Relaxed structures: HfNi2ZnAl4

In HfNi2ZnAl4, one Hf atom in 4 was replaced by Ti, Ta or W. All runs used one cell of 32 atoms, in which the atoms and the lattice relaxed.

HfNi2ZnAl4 (I4/mmm), relaxed in r2SCAN:
{"group": "I4/mmm", "cell": {"a": 3.972, "c": 14.402}, "sites": [["Al", "8g", 0, 0.5, 0.1461], ["Hf", "2a", 0, 0, 0], ["Ni", "4e", 0, 0, 0.2385], ["Zn", "2b", 0, 0, 0.5]]}

HfNi2ZnAl4 (I4/mmm), relaxed in PBEsol:
{"group": "I4/mmm", "cell": {"a": 3.962, "c": 14.375}, "sites": [["Al", "8g", 0, 0.5, 0.1456], ["Hf", "2a", 0, 0, 0], ["Ni", "4e", 0, 0, 0.2387], ["Zn", "2b", 0, 0, 0.5]]}

HfNi2ZnAl4 (I4/mmm), relaxed in HSE06:
{"group": "I4/mmm", "cell": {"a": 3.994, "c": 14.396}, "sites": [["Al", "8g", 0, 0.5, 0.1468], ["Hf", "2a", 0, 0, 0], ["Ni", "4e", 0, 0, 0.2366], ["Zn", "2b", 0, 0, 0.5]]}

Ti substituting for Hf in HfNi2ZnAl4 (I4/mmm), 1 in 4, relaxed in r2SCAN:
{"group": "C2/m", "cell": {"a": 11.196, "b": 11.195, "c": 7.696, "beta": 111.33}, "sites": [["Al", "8j", 0.0517, 0.1242, 0.7115], ["Al", "8j", 0.0523, 0.3748, 0.7083], ["Al", "8j", 0.1964, 0.124, 0.2893], ["Al", "8j", 0.1977, 0.3746, 0.291], ["Hf", "2b", 0, 0.5, 0], ["Hf", "4e", 0.25, 0.25, 0], ["Ni", "4i", 0.1192, 0, 0.4793], ["Ni", "4i", 0.1199, 0.5, 0.477], ["Ni", "8j", 0.1307, 0.2494, 0.5231], ["Ti", "2a", 0, 0, 0], ["Zn", "4g", 0, 0.2464, 0], ["Zn", "4i", 0.2466, 0, 0.0007]]}

Ti substituting for Hf in HfNi2ZnAl4 (I4/mmm), 1 in 4, relaxed in PBEsol:
{"group": "C2/m", "cell": {"a": 11.171, "b": 11.169, "c": 7.681, "beta": 111.32}, "sites": [["Al", "8j", 0.0519, 0.1242, 0.7125], ["Al", "8j", 0.0525, 0.3748, 0.7092], ["Al", "8j", 0.1961, 0.124, 0.2884], ["Al", "8j", 0.1975, 0.3746, 0.2901], ["Hf", "2b", 0, 0.5, 0], ["Hf", "4e", 0.25, 0.25, 0], ["Ni", "4i", 0.1193, 0, 0.4795], ["Ni", "4i", 0.1199, 0.5, 0.4774], ["Ni", "8j", 0.1307, 0.2494, 0.5229], ["Ti", "2a", 0, 0, 0], ["Zn", "4g", 0, 0.2466, 0], ["Zn", "4i", 0.2467, 0, 0.0006]]}

Ti substituting for Hf in HfNi2ZnAl4 (I4/mmm), 1 in 4, relaxed in HSE06:
{"group": "C2/m", "cell": {"a": 11.252, "b": 11.252, "c": 7.696, "beta": 111.44}, "sites": [["Al", "8j", 0.0512, 0.1241, 0.7105], ["Al", "8j", 0.052, 0.3748, 0.7071], ["Al", "8j", 0.1964, 0.1238, 0.2903], ["Al", "8j", 0.198, 0.3745, 0.2923], ["Hf", "2b", 0, 0.5, 0], ["Hf", "4e", 0.25, 0.25, 0], ["Ni", "4i", 0.1184, 0, 0.4757], ["Ni", "4i", 0.1189, 0.5, 0.4733], ["Ni", "8j", 0.1317, 0.2494, 0.527], ["Ti", "2a", 0, 0, 0], ["Zn", "4g", 0, 0.246, 0], ["Zn", "4i", 0.2462, 0, 0.0007]]}

Ta substituting for Hf in HfNi2ZnAl4 (I4/mmm), 1 in 4, relaxed in r2SCAN:
{"group": "C2/m", "cell": {"a": 11.197, "b": 11.198, "c": 7.683, "beta": 111.37}, "sites": [["Al", "8j", 0.0517, 0.1242, 0.7119], ["Al", "8j", 0.0523, 0.3748, 0.7082], ["Al", "8j", 0.1962, 0.124, 0.2889], ["Al", "8j", 0.1978, 0.3744, 0.2911], ["Hf", "2b", 0, 0.5, 0], ["Hf", "4e", 0.25, 0.25, 0], ["Ni", "4i", 0.1193, 0, 0.4802], ["Ni", "4i", 0.1201, 0.5, 0.4775], ["Ni", "8j", 0.1306, 0.2493, 0.5226], ["Ta", "2a", 0, 0, 0], ["Zn", "4g", 0, 0.2481, 0], ["Zn", "4i", 0.2481, 0, 0.0001]]}

Ta substituting for Hf in HfNi2ZnAl4 (I4/mmm), 1 in 4, relaxed in PBEsol:
{"group": "C2/m", "cell": {"a": 11.171, "b": 11.173, "c": 7.671, "beta": 111.36}, "sites": [["Al", "8j", 0.0519, 0.1242, 0.7125], ["Al", "8j", 0.0525, 0.3748, 0.7092], ["Al", "8j", 0.1961, 0.124, 0.2883], ["Al", "8j", 0.1976, 0.3745, 0.2902], ["Hf", "2b", 0, 0.5, 0], ["Hf", "4e", 0.25, 0.25, 0], ["Ni", "4i", 0.1195, 0, 0.4807], ["Ni", "4i", 0.1202, 0.5, 0.4778], ["Ni", "8j", 0.1305, 0.2493, 0.5223], ["Ta", "2a", 0, 0, 0], ["Zn", "4g", 0, 0.2482, 0], ["Zn", "4i", 0.2482, 0, 0.0001]]}

Ta substituting for Hf in HfNi2ZnAl4 (I4/mmm), 1 in 4, relaxed in HSE06:
{"group": "C2/m", "cell": {"a": 11.252, "b": 11.255, "c": 7.683, "beta": 111.49}, "sites": [["Al", "8j", 0.0514, 0.1242, 0.711], ["Al", "8j", 0.052, 0.3747, 0.7071], ["Al", "8j", 0.1962, 0.124, 0.2895], ["Al", "8j", 0.1982, 0.3744, 0.2926], ["Hf", "2b", 0, 0.5, 0], ["Hf", "4e", 0.25, 0.25, 0], ["Ni", "4i", 0.1183, 0, 0.4761], ["Ni", "4i", 0.1192, 0.5, 0.4739], ["Ni", "8j", 0.1315, 0.2495, 0.5265], ["Ta", "2a", 0, 0, 0], ["Zn", "4g", 0, 0.2479, 0], ["Zn", "4i", 0.2478, 0, 0.9998]]}

W substituting for Hf in HfNi2ZnAl4 (I4/mmm), 1 in 4, relaxed in r2SCAN:
{"group": "C2/m", "cell": {"a": 11.166, "b": 11.17, "c": 7.653, "beta": 111.39}, "sites": [["Al", "8j", 0.0515, 0.1239, 0.7144], ["Al", "8j", 0.0526, 0.3746, 0.7077], ["Al", "8j", 0.1957, 0.1234, 0.288], ["Al", "8j", 0.1975, 0.374, 0.2903], ["Hf", "2b", 0, 0.5, 0], ["Hf", "4e", 0.25, 0.25, 0], ["Ni", "4i", 0.1192, 0, 0.4834], ["Ni", "4i", 0.1211, 0.5, 0.4783], ["Ni", "8j", 0.1301, 0.2483, 0.5206], ["W", "2a", 0, 0, 0], ["Zn", "4g", 0, 0.2472, 0], ["Zn", "4i", 0.2472, 0, 0.0004]]}

W substituting for Hf in HfNi2ZnAl4 (I4/mmm), 1 in 4, relaxed in PBEsol:
{"group": "C2/m", "cell": {"a": 11.14, "b": 11.144, "c": 7.643, "beta": 111.37}, "sites": [["Al", "8j", 0.0517, 0.124, 0.715], ["Al", "8j", 0.0528, 0.3746, 0.7086], ["Al", "8j", 0.1956, 0.1234, 0.2874], ["Al", "8j", 0.1972, 0.3739, 0.2892], ["Hf", "2b", 0, 0.5, 0], ["Hf", "4e", 0.25, 0.25, 0], ["Ni", "4i", 0.1195, 0, 0.4842], ["Ni", "4i", 0.1211, 0.5, 0.4785], ["Ni", "8j", 0.13, 0.2483, 0.5204], ["W", "2a", 0, 0, 0], ["Zn", "4g", 0, 0.2472, 0], ["Zn", "4i", 0.2473, 0, 0.0004]]}

W substituting for Hf in HfNi2ZnAl4 (I4/mmm), 1 in 4, relaxed in HSE06:
{"group": "C2/m", "cell": {"a": 11.213, "b": 11.22, "c": 7.654, "beta": 111.47}, "sites": [["Al", "8j", 0.0514, 0.124, 0.7133], ["Al", "8j", 0.0523, 0.3745, 0.7069], ["Al", "8j", 0.1959, 0.1234, 0.2887], ["Al", "8j", 0.1979, 0.374, 0.2916], ["Hf", "2b", 0, 0.5, 0], ["Hf", "4e", 0.25, 0.25, 0], ["Ni", "4i", 0.1181, 0, 0.4786], ["Ni", "4i", 0.1201, 0.5, 0.4753], ["Ni", "8j", 0.1309, 0.2484, 0.5238], ["W", "2a", 0, 0, 0], ["Zn", "4g", 0, 0.2468, 0], ["Zn", "4i", 0.2467, 0, 0]]}
